Relaxed surfaces of Ca5TeSe3S (R3m)

Miller indices refer to the conventional cell with roughly a = 4.2 Å, c = 51.0 Å. A slab's termination, or an adsorbate's site, needn't be the most stable one. Unless it was free, the lattice is the bulk crystal's, which may come from another functional.

A (1 0 -1 10) slab (20 Ca, 4 S, 12 Se and 4 Te atoms), relaxed in r2SCAN+rVV10 with the first 20 atoms held:
40
Lattice="4.2023 0 0 0 21.0531 0 0 0 24.1865" pbc="T T F"
Ca 2.101 10.746 10.484
Se 0 12.828 10.501
Ca 2.101 14.916 10.513
Te 0 8.469 10.606
S 0 16.909 10.592
Ca 2.101 2.022 10.698
Se 0 4.109 10.711
Ca 2.101 6.191 10.728
Ca 2.101 18.901 10.672
Se 0 20.989 10.685
Ca 0 12.843 13.459
Se 2.101 14.925 13.475
Ca 0 17.013 13.488
Te 2.101 10.566 13.58
S 2.101 19.006 13.567
Ca 0 20.998 13.646
Se 2.101 2.033 13.659
Ca 0 4.119 13.673
Se 2.101 6.206 13.685
Ca 0 8.288 13.702
Te 2.101 6.313 7.424
Se 2.101 10.752 7.5
Ca 0 8.635 7.554
Se 2.101 1.997 7.715
Ca 0 12.871 7.652
S 2.101 14.87 7.685
Se 2.101 18.916 7.681
Ca 0 4.05 7.781
Ca 0 16.849 7.811
Ca 0 20.983 7.811
Ca 2.101 19.082 16.347
Ca 2.101 14.979 16.402
Ca 2.101 1.985 16.505
Se 0 17.026 16.471
S 0 21.049 16.476
Ca 2.101 6.195 16.567
Ca 2.101 10.411 16.631
Se 0 4.094 16.663
Se 0 8.302 16.684
Te 0 12.724 16.765

A (11-20) slab (25 Ca, 5 S, 15 Se and 5 Te atoms), relaxed in r2SCAN+rVV10:
50
Lattice="7.2786 0 0 2.4262 17.2068 0 0 0 23.4246" pbc="T T F"
Te 0.01 0.002 7.114
Ca 2.555 1.957 7.544
Se 4.943 3.687 7.491
Se 7.229 10.148 7.538
Se 4.778 13.546 7.467
Ca 7.169 15.257 7.527
S 2.45 6.902 7.746
Ca 2.364 11.859 7.715
Ca 7.375 5.358 7.808
Ca 4.8 8.456 7.831
Ca 6.137 1.864 9.416
Ca 3.58 15.329 9.415
Ca 6.015 11.918 9.533
Te 6.074 17.198 9.529
Se 1.286 3.525 9.595
Ca 3.693 5.261 9.61
Ca 8.475 8.516 9.62
Se 8.428 13.648 9.555
S 6.087 6.888 9.694
Se 3.601 10.231 9.672
Ca 2.489 1.881 11.712
Se 4.94 3.511 11.712
Ca 7.331 5.255 11.712
S 2.44 6.872 11.712
Ca 4.839 8.489 11.712
Se 7.24 10.256 11.712
Ca 2.379 11.977 11.712
Se 4.788 13.662 11.712
Ca 7.224 15.285 11.712
Te 2.427 17.19 11.712
S 6.087 6.888 13.73
Se 1.286 3.525 13.83
Ca 3.693 5.261 13.814
Ca 8.475 8.516 13.805
Se 3.601 10.231 13.752
Ca 6.015 11.918 13.892
Se 8.428 13.648 13.87
Te 6.074 17.198 13.895
Ca 6.137 1.864 14.009
Ca 3.58 15.329 14.01
Ca 7.375 5.358 15.617
Ca 4.8 8.456 15.594
S 2.45 6.902 15.679
Ca 2.364 11.859 15.71
Ca 2.555 1.957 15.881
Se 4.943 3.687 15.933
Se 7.229 10.148 15.887
Ca 7.169 15.257 15.897
Se 4.778 13.546 15.958
Te 0.01 0.002 16.31

A (10-17) slab (40 Ca, 8 S, 24 Se and 8 Te atoms), relaxed in r2SCAN+rVV10 with the first 26 atoms held:
80
Lattice="8.4046 0 0 -2.1011 19.188 0 0 0 28.074" pbc="T T F"
S 2.101 9.948 12.069
S 6.303 9.948 12.069
Ca 0 11.904 12.456
Ca 4.202 11.904 12.456
Se 2.101 13.964 12.792
Se 6.303 13.964 12.792
Ca 0 16.023 13.129
Ca 4.202 16.023 13.129
Se 2.101 18.084 13.465
Se 6.303 18.084 13.465
Ca 2.101 0.949 13.804
Ca 6.303 0.949 13.804
Te 0 3.219 14.037
Te 4.202 3.219 14.037
Ca 2.101 5.487 14.27
Ca 6.303 5.487 14.27
Se 0 7.541 14.609
Se 4.202 7.541 14.609
Ca 2.101 9.602 14.945
Ca 6.303 9.602 14.945
S 0 11.559 15.332
S 4.202 11.559 15.332
Ca 2.101 13.515 15.72
Ca 6.303 13.515 15.72
Se 0 15.575 16.056
Se 4.202 15.575 16.056
Te 0 0.351 6.965
Ca 1.914 2.521 7.741
Ca 6.49 2.521 7.741
Se 4.202 4.374 7.984
Se 0 4.586 8.097
Ca 2.123 6.529 8.601
Ca 6.281 6.529 8.601
S 0 8.432 8.914
S 4.202 8.418 8.918
Ca 2.097 10.361 9.329
Ca 6.307 10.361 9.329
Se -0.002 12.389 9.507
Se 4.204 12.384 9.507
Ca 2.101 14.395 9.936
Ca 6.303 14.405 9.947
Ca 6.303 18.472 9.949
Se 0.009 16.428 10.166
Se 4.193 16.428 10.166
Te 2.129 1.53 10.636
Te 6.275 1.53 10.636
Ca 2.101 18.356 10.582
Ca 4.202 3.842 10.944
Ca 0 3.853 10.998
Se 2.104 5.895 11.388
Se 6.301 5.895 11.388
Ca 0 8.004 11.704
Ca 4.202 7.998 11.745
Ca 2.101 17.616 16.412
Ca 6.303 17.624 16.362
Se 2.098 0.526 16.717
Se 6.306 0.527 16.717
Ca 0 2.587 17.137
Ca 4.202 2.575 17.082
Te 2.073 4.899 17.435
Te 6.331 4.899 17.435
Ca 0 7.256 17.488
Se 2.091 9.179 17.902
Se 6.313 9.18 17.903
Ca 4.202 7.145 18.109
Ca 0 11.209 18.104
Ca 4.202 11.197 18.094
S 2.103 13.117 18.52
S 6.302 13.122 18.521
Ca 0.004 15.041 18.851
Ca 4.198 15.039 18.851
Se 2.101 17.089 19.341
Se 6.304 17.095 19.331
Ca -0.024 19.119 19.541
Ca 4.226 19.118 19.541
Se 4.202 1.877 19.99
Se 0 2.089 20.107
Ca 2.288 3.94 20.338
Ca 6.117 3.94 20.338
Te 4.203 6.113 21.105

A (2 1 -3 10) slab (40 Ca, 8 S, 24 Se and 8 Te atoms), relaxed in r2SCAN+rVV10 with the first 40 atoms held:
80
Lattice="11.1182 0 0 1.5883 17.8072 0 0 0 24.4327" pbc="T T F"
Ca 11.118 0.211 10.168
Se 2.382 1.964 10.176
Ca 4.765 3.724 10.181
S 7.147 5.372 10.217
Te 10.324 16.034 10.223
Ca 9.53 7.019 10.252
Se 0.794 8.778 10.258
Ca 3.177 10.536 10.264
Se 5.559 12.296 10.269
Ca 7.942 14.049 10.277
Ca 7.147 0.565 11.497
Se 9.53 2.318 11.505
Ca 0.794 4.078 11.51
S 3.177 5.726 11.546
Ca 5.559 7.373 11.581
Se 7.942 9.132 11.587
Ca 10.324 10.89 11.593
Se 1.588 12.65 11.599
Ca 3.971 14.403 11.606
Te 6.353 16.388 11.552
Ca 3.177 0.919 12.827
Se 5.559 2.672 12.834
Ca 7.942 4.432 12.839
S 10.324 6.08 12.875
Ca 1.588 7.727 12.91
Se 3.971 9.487 12.916
Ca 6.353 11.244 12.922
Se 8.736 13.005 12.928
Ca 11.118 14.757 12.935
Te 2.382 16.742 12.881
Ca 10.324 1.273 14.156
Se 1.588 3.026 14.163
Ca 3.971 4.786 14.169
S 6.353 6.434 14.204
Ca 8.736 8.081 14.24
Se 11.118 9.841 14.245
Te 9.53 17.096 14.21
Ca 2.382 11.599 14.251
Se 4.765 13.359 14.257
Ca 7.147 15.111 14.264
Te 7.205 15.285 7.312
Se 10.302 1.384 7.544
Se 8.668 8.112 7.614
Se 2.32 11.606 7.623
Ca 9.522 17.448 7.642
S 3.876 4.8 7.734
Ca 4.656 13.419 7.736
Ca 1.49 3.225 7.792
Ca 6.195 6.462 7.849
Ca 10.991 9.951 7.811
Te 3.09 15.717 8.726
Ca 5.658 17.508 8.83
Se 6.35 1.613 8.858
Ca 8.819 3.335 8.98
S 11.136 5.076 9.039
Se 4.747 8.503 8.99
Ca 7.209 10.112 9.036
Se 9.492 11.967 8.993
Ca 11.927 13.603 8.98
Ca 2.438 6.658 9.087
Ca 11.067 5.159 15.332
Se 8.77 3.322 15.423
S 2.364 6.73 15.382
Ca 4.677 8.462 15.436
Ca 6.332 1.719 15.45
Se 7.159 10.129 15.534
Ca 9.475 12.011 15.487
Se 11.926 13.726 15.569
Ca 3.078 15.633 15.603
Te 5.645 17.416 15.709
Ca 7.318 5.364 16.574
Ca 0.904 8.587 16.632
Ca 2.497 1.911 16.699
S 9.638 7.016 16.692
Ca 5.648 12.134 16.695
Se 4.834 3.736 16.811
Ca 10.34 15.698 16.792
Se 3.215 10.44 16.875
Se 7.965 13.966 16.892
Te 11.067 0.049 17.125
